Relaxed structures: F-43m InP(110) on R-3m KErTe2(10-11)

6 cells of InP(110) on 4 of KErTe2(10-11), with [1-10] along [01-1-1]; the film is strained by +2.3% and −3.3% in the plane and +1.0% along its normal. The learned potential PET-MAD placed the film on the substrate, for up to three pairs of terminations. DFT then relaxed up to 6 Å on each side of the interface, with the rest of the substrate held and the rest of the film rigid, and the same atoms of each slab alone.

The interface (20 Er, 66 In, 20 K, 66 P and 40 Te atoms), relaxed in r2SCAN+rVV10:
212
Lattice="-2.2142 8.2072 0 -15.4997 -8.2072 0 0 0 56" pbc="T T F"
K -11.105 -2.827 7.163
K -4.463 5.381 7.163
Te -8.864 -0.42 7.948
Te -13.269 -0.332 7.904
Te -4.412 -0.332 7.904
Te -2.221 7.787 7.948
Er -15.52 1.118 9.225
Er -6.663 1.118 9.225
Er -11.045 1.158 9.248
Er -2.188 1.158 9.248
Te -15.487 -5.034 10.031
Te -11.083 -4.987 9.99
Te -8.844 3.173 10.031
Te -4.441 3.22 9.99
K -13.328 -2.458 10.821
K -8.815 -2.474 10.838
K -6.685 5.75 10.821
K -2.172 5.733 10.838
Te -15.493 0.025 11.99
Te -11.08 0.018 11.99
Te -6.636 0.025 11.99
Te -2.223 0.018 11.99
Er -15.5 -6.195 12.891
Er -13.286 2.013 12.891
Er -8.857 2.013 12.891
Er -4.429 2.013 12.891
Te -13.286 -4.317 13.889
Te -8.857 -4.317 13.889
Te -6.643 3.891 13.889
Te -2.214 3.891 13.889
K -15.5 -1.792 14.785
K -11.071 -1.792 14.785
K -6.643 -1.792 14.785
K -4.428 6.415 14.785
Te -15.5 -7.475 15.681
Te -13.286 0.732 15.681
Te -8.857 0.732 15.681
Te -4.429 0.732 15.681
Er -13.286 -5.597 16.68
Er -11.071 2.61 16.68
Er -6.643 2.61 16.68
Er -2.214 2.61 16.68
Te -15.5 -3.719 17.677
Te -11.071 -3.719 17.677
Te -8.857 4.488 17.677
Te -4.429 4.488 17.677
K -13.286 -1.195 18.574
K -8.857 -1.195 18.574
K -4.428 -1.195 18.574
K -2.214 7.012 18.574
Te -13.286 -6.878 19.47
Te -11.071 1.33 19.47
Te -6.643 1.33 19.47
Te -2.214 1.33 19.47
Er -4.415 3.179 20.393
Er -15.451 -5.026 20.479
Er -8.907 3.214 20.477
Er -11.077 -5 20.577
Te -6.648 5.125 21.216
Te -2.156 5.044 21.364
Te -8.891 -3.104 21.529
Te -13.285 -3.135 21.575
K -2.137 -0.603 22.24
K -6.851 -0.47 22.21
K -11.108 -0.414 22.425
K -15.386 -0.631 22.571
Te -4.522 1.772 23.122
Te -15.4 -6.329 23.293
Te -8.901 2.077 23.378
Te -13.206 2.089 23.567
Er -6.591 3.924 23.837
Er -2.315 3.624 23.976
Er -13.228 -4.295 24.462
Er -8.702 -4.101 24.456
Te -4.367 5.468 24.771
Te -6.308 -2.205 24.872
Te -11.005 -2.259 25.15
Te -15.827 -2.94 25.471
K -3.99 -0.152 25.92
K -16.707 0.315 26.196
P -8.783 0.562 27.314
P -12.974 -4.848 27.385
P -2.963 2.365 27.428
P -7.875 -3.771 27.489
P -14.027 -0.628 27.484
In -7.077 -1.336 27.608
In -12.18 -2.381 27.695
In -2.128 4.772 27.748
P -4.046 6.501 27.686
In -8.157 2.891 27.997
In -13.395 1.702 28.058
In -1.47 0.631 28.467
P -5.309 -0.64 29.481
In -4.442 1.831 29.524
In -14.229 -4.97 29.645
P -6.34 3.541 29.646
P -10.711 -2.074 29.747
In -15.258 -0.938 29.682
In -9.806 0.302 29.651
In -5.496 5.985 29.682
In -8.854 -3.811 29.816
P -16.15 -3.309 29.792
P -14.94 -7.385 29.881
P -11.75 1.98 29.904
P -3.011 2.068 31.722
P -12.887 -4.713 31.819
P -7.345 -3.345 31.821
In -6.511 -0.925 31.769
P -8.466 0.727 31.804
In -7.655 3.146 31.833
In -2.135 4.486 31.832
P -4.072 6.191 31.817
In -12.08 -2.313 31.862
P -14.001 -0.647 31.868
In -1.027 0.404 31.873
In -13.244 1.753 31.918
P -15.101 -7.468 33.931
In -14.285 -5.057 33.931
In -8.75 -3.69 33.931
P -16.208 -3.365 33.931
P -10.673 -1.997 33.931
In -15.393 -0.954 33.931
P -5.137 -0.629 33.931
In -9.857 0.414 33.931
In -4.321 1.782 33.931
P -11.78 2.107 33.931
P -6.244 3.475 33.931
In -5.428 5.886 33.931
P -12.887 -4.732 36.033
P -7.352 -3.365 36.033
In -12.071 -2.322 36.034
In -6.536 -0.954 36.034
P -13.994 -0.629 36.033
In -1 0.414 36.034
P -8.459 0.739 36.033
In -13.178 1.782 36.034
P -2.923 2.107 36.033
In -7.643 3.15 36.034
In -2.107 4.518 36.034
P -4.03 6.21 36.033
P -15.101 -7.468 38.136
In -14.285 -5.057 38.136
In -8.75 -3.69 38.136
P -16.208 -3.365 38.136
P -10.673 -1.997 38.136
In -15.393 -0.954 38.136
P -5.137 -0.629 38.136
In -9.857 0.414 38.136
In -4.321 1.782 38.136
P -11.78 2.107 38.136
P -6.244 3.475 38.136
In -5.428 5.886 38.136
P -12.887 -4.732 40.238
P -7.352 -3.365 40.238
In -12.071 -2.322 40.239
In -6.536 -0.954 40.239
P -13.994 -0.629 40.238
In -1 0.414 40.239
P -8.459 0.739 40.238
In -13.178 1.782 40.239
P -2.923 2.107 40.238
In -7.643 3.15 40.239
In -2.107 4.518 40.239
P -4.03 6.21 40.238
P -15.101 -7.468 42.341
In -14.285 -5.057 42.341
In -8.75 -3.69 42.341
P -16.208 -3.365 42.341
P -10.673 -1.997 42.341
In -15.393 -0.954 42.341
P -5.137 -0.629 42.341
In -9.857 0.414 42.341
In -4.321 1.782 42.341
P -11.78 2.107 42.341
P -6.244 3.475 42.341
In -5.428 5.886 42.341
In -12.091 -2.323 44.41
In -6.556 -0.955 44.41
In -1.02 0.413 44.41
In -13.199 1.781 44.41
In -7.663 3.149 44.41
In -2.127 4.516 44.41
P -12.915 -4.738 44.465
P -7.379 -3.371 44.465
P -14.022 -0.635 44.465
P -8.486 0.733 44.465
P -2.95 2.101 44.465
P -4.058 6.204 44.465
P -15.105 -7.475 46.523
P -16.212 -3.371 46.523
P -10.677 -2.003 46.523
P -5.141 -0.635 46.523
P -11.784 2.1 46.523
P -6.248 3.468 46.523
In -14.294 -5.066 46.616
In -8.759 -3.698 46.616
In -15.401 -0.963 46.616
In -9.866 0.405 46.616
In -4.33 1.773 46.616
In -5.437 5.877 46.616
In -12.475 -2.415 48.228
In -6.94 -1.047 48.228
In -1.404 0.321 48.228
In -13.582 1.689 48.228
In -8.047 3.057 48.228
In -2.511 4.424 48.228
P -13.079 -4.779 48.867
P -7.543 -3.411 48.867
P -14.186 -0.676 48.867
P -8.65 0.692 48.867
P -3.115 2.06 48.867
P -4.222 6.164 48.867

The strained slab of F-43m InP(110) alone (66 In and 66 P atoms), relaxed in r2SCAN+rVV10:
132
Lattice="-2.2142 8.2072 0 -15.4997 -8.2072 0 0 0 34.56" pbc="T T F"
P -13.068 -4.759 6.535
P -7.532 -3.391 6.535
P -14.175 -0.655 6.535
P -8.639 0.713 6.535
P -3.103 2.081 6.535
P -4.211 6.184 6.535
In -12.463 -2.397 7.182
In -6.927 -1.03 7.182
In -1.391 0.339 7.183
In -13.57 1.706 7.182
In -8.034 3.074 7.182
In -2.499 4.443 7.182
In -14.27 -5.04 8.785
In -8.734 -3.673 8.785
In -15.377 -0.936 8.785
In -9.841 0.431 8.785
In -4.306 1.8 8.785
In -5.413 5.903 8.785
P -15.089 -7.451 8.894
P -16.196 -3.348 8.894
P -10.66 -1.98 8.894
P -5.125 -0.612 8.894
P -11.768 2.123 8.894
P -6.232 3.492 8.894
P -12.901 -4.717 10.948
P -7.366 -3.349 10.948
P -14.008 -0.614 10.948
P -8.473 0.754 10.948
P -2.937 2.122 10.948
P -4.045 6.226 10.948
In -12.078 -2.303 11
In -6.543 -0.935 11.001
In -1.007 0.433 11.001
In -13.185 1.801 11
In -7.65 3.169 11.001
In -2.114 4.537 11.001
P -15.087 -7.447 13.075
In -14.271 -5.036 13.076
In -8.736 -3.668 13.076
P -16.194 -3.343 13.075
P -10.659 -1.975 13.075
In -15.378 -0.933 13.076
P -5.123 -0.608 13.075
In -9.843 0.435 13.076
In -4.307 1.803 13.076
P -11.766 2.128 13.075
P -6.23 3.496 13.075
In -5.414 5.907 13.076
P -12.873 -4.711 15.178
P -7.337 -3.343 15.178
In -12.057 -2.3 15.178
In -6.521 -0.933 15.178
P -13.98 -0.608 15.178
In -0.986 0.435 15.178
P -8.444 0.76 15.178
In -13.164 1.803 15.178
P -2.909 2.128 15.178
In -7.629 3.171 15.178
In -2.093 4.539 15.178
P -4.016 6.232 15.178
P -15.087 -7.447 17.28
In -14.271 -5.036 17.281
In -8.736 -3.668 17.281
P -16.194 -3.343 17.28
P -10.659 -1.975 17.28
In -15.378 -0.933 17.281
P -5.123 -0.608 17.28
In -9.843 0.435 17.281
In -4.307 1.803 17.281
P -11.766 2.128 17.28
P -6.23 3.496 17.28
In -5.414 5.907 17.281
P -12.873 -4.711 19.383
P -7.337 -3.343 19.383
In -12.057 -2.3 19.383
In -6.521 -0.933 19.383
P -13.98 -0.608 19.383
In -0.986 0.435 19.383
P -8.444 0.76 19.383
In -13.164 1.803 19.383
P -2.909 2.128 19.383
In -7.629 3.171 19.383
In -2.093 4.539 19.383
P -4.016 6.232 19.383
P -15.087 -7.447 21.485
In -14.271 -5.036 21.486
In -8.736 -3.668 21.486
P -16.194 -3.343 21.485
P -10.659 -1.975 21.485
In -15.378 -0.933 21.486
P -5.123 -0.608 21.485
In -9.843 0.435 21.486
In -4.307 1.803 21.486
P -11.766 2.128 21.485
P -6.23 3.496 21.485
In -5.414 5.907 21.486
P -12.9 -4.717 23.61
P -7.365 -3.349 23.61
In -12.077 -2.302 23.555
In -6.542 -0.934 23.555
P -14.008 -0.614 23.61
In -1.006 0.434 23.555
P -8.472 0.754 23.61
In -13.184 1.802 23.555
P -2.936 2.122 23.61
In -7.649 3.17 23.555
In -2.113 4.538 23.555
P -4.043 6.226 23.61
P -15.091 -7.453 25.667
P -16.198 -3.35 25.667
P -10.663 -1.982 25.667
P -5.127 -0.614 25.667
P -11.77 2.122 25.667
P -6.234 3.489 25.667
In -14.28 -5.045 25.76
In -8.744 -3.677 25.76
In -15.387 -0.941 25.76
In -9.851 0.427 25.76
In -4.316 1.794 25.76
In -5.423 5.898 25.76
In -12.461 -2.394 27.373
In -6.926 -1.026 27.373
In -1.39 0.342 27.373
In -13.568 1.71 27.373
In -8.033 3.078 27.373
In -2.497 4.446 27.373
P -13.065 -4.758 28.011
P -7.529 -3.39 28.011
P -14.172 -0.654 28.011
P -8.636 0.714 28.011
P -3.101 2.081 28.011
P -4.208 6.185 28.011
